Relaxed surfaces of Ge2SiGa8Al7As14 (Cm)

Miller indices refer to the conventional cell with roughly a = 11.3 Å, b = 16.0 Å, c = 9.8 Å, beta = 125.3°. A slab's termination, or an adsorbate's site, needn't be the most stable one. Unless it was free, the lattice is the bulk crystal's, which may come from another functional.

A (001) slab (7 Al, 14 As, 8 Ga, 2 Ge and 1 Si atoms), relaxed in RPBE with the first 16 atoms held:
32
Lattice="10.0275 0 0 -3.3712 9.4438 0 0 0 20.1123" pbc="T T F"
Al 3.352 1.232 9.008
As 5.849 1.215 9.037
Al 0.033 3.571 9.008
As 2.529 3.589 9.034
As -0.822 5.917 9.037
Si 5.861 8.315 9.023
Ga 6.686 6.012 9.055
Ga 3.414 8.318 9.055
As 2.523 0.042 11.071
As -0.809 2.39 11.071
Al 6.694 2.375 11.074
As 5.866 4.733 11.068
Al 3.359 4.766 11.086
Al -0.014 7.103 11.074
As 2.486 7.115 11.068
Ge 6.644 9.427 11.056
As 2.67 0.242 6.807
As -0.67 2.596 6.807
As 6.014 4.967 6.809
As 2.656 7.334 6.809
Ga 3.635 5.157 7.448
Ga 0.289 0.41 7.501
Ga 6.977 2.792 7.477
Ga 0.284 7.51 7.477
Al 3.602 1.646 12.593
Al 0.339 3.946 12.593
Ga 7.051 6.193 12.682
Ga 3.462 8.722 12.682
Ge 5.9 8.37 13.233
As 5.936 1.456 13.31
As 2.662 3.777 13.31
As -0.624 6.08 13.31

A (001) slab (7 Al, 14 As, 8 Ga, 2 Ge and 1 Si atoms), relaxed in RPBE with the first 16 atoms held:
32
Lattice="10.0275 0 0 -3.3712 9.4438 0 0 0 20.1123" pbc="T T F"
As 5.936 1.456 5.552
As 2.662 3.777 5.552
As -0.624 6.08 5.552
Ge 5.9 8.37 5.629
Ga 7.051 6.193 6.181
Ga 3.462 8.722 6.181
Al 3.602 1.646 6.269
Al 0.339 3.946 6.269
As 2.523 0.042 7.791
As -0.809 2.39 7.791
Al 6.694 2.375 7.788
As 5.866 4.733 7.795
Al 3.359 4.766 7.777
Al -0.014 7.103 7.788
As 2.486 7.115 7.795
Ge 6.644 9.427 7.806
As 5.857 1.212 9.83
As 2.524 3.58 9.819
As -0.828 5.923 9.83
Si 5.851 8.301 9.847
Al 3.347 1.208 9.942
Al 0.012 3.558 9.942
Ga 6.664 5.996 9.912
Ga 3.406 8.292 9.912
Ga 0.273 0.388 11.384
Ga 6.964 2.769 11.417
Ga 3.608 5.119 11.442
Ga 0.267 7.49 11.417
As 2.65 0.216 12.118
As -0.687 2.568 12.118
As 5.984 4.929 12.121
As 2.63 7.293 12.121

A (001) slab with N added as an adsorbate (7 Al, 14 As, 8 Ga, 2 Ge, 1 N and 1 Si atoms), relaxed in RPBE with the first 16 atoms held:
33
Lattice="10.0275 0 0 -3.3712 9.4438 0 0 0 20.1123" pbc="T T F"
As 2.67 0.242 5.557
As -0.67 2.596 5.557
As 6.014 4.967 5.559
As 2.656 7.334 5.559
Ga 6.977 2.792 6.227
Ga 3.635 5.157 6.198
Ga 0.284 7.51 6.227
Ga 0.289 0.41 6.251
Al 3.352 1.232 7.758
As 5.849 1.215 7.787
Al 0.033 3.571 7.758
As 2.529 3.589 7.784
As -0.822 5.917 7.787
Ga 6.686 6.012 7.805
Ga 3.414 8.318 7.805
Si 5.861 8.315 7.773
Ge 0.046 0.065 9.75
As 5.842 4.697 9.848
As 2.459 7.081 9.848
As 2.547 0.057 9.86
Al 6.657 2.305 9.928
As -0.802 2.418 9.86
Al -0.067 7.044 9.928
Al 3.292 4.671 9.965
N 2.478 3.516 11.175
Ga 7.193 5.989 11.472
Ga 3.222 8.788 11.472
Al 3.229 1.763 11.564
Al 0.575 3.634 11.564
Ge 5.721 8.117 11.582
As 5.74 1.519 12.121
As -0.499 5.917 12.121
As 2.174 3.084 13.313

A (001) slab with N added as an adsorbate (7 Al, 14 As, 8 Ga, 2 Ge, 1 N and 1 Si atoms), relaxed in RPBE with the first 16 atoms held:
33
Lattice="10.0275 0 0 -3.3712 9.4438 0 0 0 20.1123" pbc="T T F"
As 2.67 0.242 5.557
As -0.67 2.596 5.557
As 6.014 4.967 5.559
As 2.656 7.334 5.559
Ga 6.977 2.792 6.227
Ga 3.635 5.157 6.198
Ga 0.284 7.51 6.227
Ga 0.289 0.41 6.251
Al 3.352 1.232 7.758
As 5.849 1.215 7.787
Al 0.033 3.571 7.758
As 2.529 3.589 7.784
As -0.822 5.917 7.787
Ga 6.686 6.012 7.805
Ga 3.414 8.318 7.805
Si 5.861 8.315 7.773
As -0.834 2.345 9.769
Al 6.639 2.319 9.94
Al 3.325 4.733 9.949
As 5.893 4.757 9.893
Al -0.014 6.968 9.902
As 2.481 7.111 9.866
As -0.881 9.398 9.857
Ge 6.591 9.387 9.86
Al 0.353 3.919 11.235
N -0.455 5.636 11.169
Al 3.51 1.596 11.372
Ga 3.515 8.719 11.448
Ga 6.293 6.603 11.629
As 5.826 1.404 12.114
As 2.593 3.735 12.141
As 8.176 5.009 12.161
Ge 5.89 8.923 12.317
